Orthorhombic PbBF5 from first principles

PbBF5 was derived from BaBF5 (Pmn21; itself a constructed crystal) by replacing Ba by Pb.

Method
Structure relaxed by r2SCAN in the program VASP. Also run on that structure: the hybrid HSE06 (VASP). Relaxed separately: PBEsol (VASP) and the machine-learned potential SevenNet-0.

Computing times, on virtual CPUs of a shared Intel Xeon server
Method | k-points | One run
r2SCAN (VASP) | 5×3×5 | not given
PBEsol (VASP) | 5×3×5 | not given
rSCAN (GPAW) | 5×3×5 | 6 min on 2 CPUs
MGGAC (VASP) | 5×3×5 | not given
HSE12 (VASP) | 3×2×3 | not given
HSE06 (VASP) | 3×2×3 | not given
HSE06+BSE (VASP) | 4×2×4 | not given
SevenNet-0 | n/a | under 1 s on 1 CPU
One run is the wall time to compute the 14-atom cell from scratch, at fixed geometry with those k-points, plus any analysis of its bands, orbitals and charges, which differs between methods. The time of a method with +BSE in its name includes its semilocal bands and screening, but not the run whose gap it borrows.

A machine-learned potential finds that this structure, once disturbed, distorts and gains at least 10 meV per atom. Spin-orbit coupling is left out of the properties listed below, though the crystal holds Pb. Optical values are for the mean permittivity over polarisations, from direct transitions, broadened by 0.1 eV or more, and lack excitons, local fields and phonons. They have a k-mesh of their own (10×6×10), which can leave them a few per cent off. For HSE06 they come from the transitions of r2SCAN, all moved by the difference between the direct gaps, which can jump by a few tenths of an eV where that gap changes its k-point or its bands. The onset of absorption is not the band gap. In tests on known crystals, it was typically 23% too low in PBEsol and 8% too low in r2SCAN, but 9% too high with the hybrid HSE06. In tests on transparent crystals, the index at 589 nm was typically 11% too high in PBEsol and 6% too high in r2SCAN, and 3 or 4% off with the hybrid HSE06.

Properties
Property | Method and value
Band gap (eV) | r2SCAN gives 5.89, HSE06 gives 6.84, PBEsol gives 5.23
Formation energy (eV/atom) | r2SCAN gives −2.892, PBEsol gives −2.673, SevenNet-0 gives −2.650
Volume per atom (Å³) | r2SCAN gives 12.27, PBEsol gives 12.27, SevenNet-0 gives 13.20
Onset of strong absorption (10 per μm), in eV | r2SCAN gives 6.15, HSE06 gives 7.16, PBEsol gives 5.51
Reflectance at 589 nm (%) | r2SCAN gives 6.0, HSE06 gives 5.3, PBEsol gives 7.3
Refractive index at 589 nm | r2SCAN gives 1.65, HSE06 gives 1.60, PBEsol gives 1.74

In r2SCAN the gap is indirect; the valence edge is mainly F p and Pb s; the conduction edge is mainly Pb p. Excitons were added by the Bethe-Salpeter equation (HSE06+BSE, in VASP), on PBEsol bands moved rigidly to the gap of HSE06. In tests, such excitons' binding energies lay up to 35% above those of published calculations. The ions are held still. In a polar crystal their screening weakens the real binding, at times severalfold if it is well under 1 eV. The equation's k-mesh and limited bands can put its refractive index 5% off, or 10% near the absorption edge. HSE06's gap is often 1 to 3 eV too narrow in a wide-gap crystal, and about 1 eV in a thin film, which puts the excitons too low by as much, and an index up to 15% too high. In HSE06+BSE, the lowest direct exciton's binding energy is 1.51 eV, the lowest bright exciton's energy is 5.62 eV, the onset of strong absorption is 5.42 eV and the mean refractive index at 589 nm is 1.79. The binding energy counts from the smallest direct gap, and that exciton is dark or weak.

Stability
At 0 K, SevenNet-0 finds it unstable, with imaginary vibration at the zone centre (down to 59i cm⁻¹).

Structure
The crystal is orthorhombic, Pmn21 (No. 31), with a = 4.896 Å, b = 8.197 Å, c = 4.280 Å. Its sites are B 2a (0, 0.639, 0.095); F 2a (0, 0.481, 0.987), 2a (0, 0.649, 0.420), 2a (0, 0.980, 0.490), 4b (0.266, 0.274, 0.487); Pb 2a (0, 0.155, 0.007). B has 4 F at 1.38 to 1.42 Å.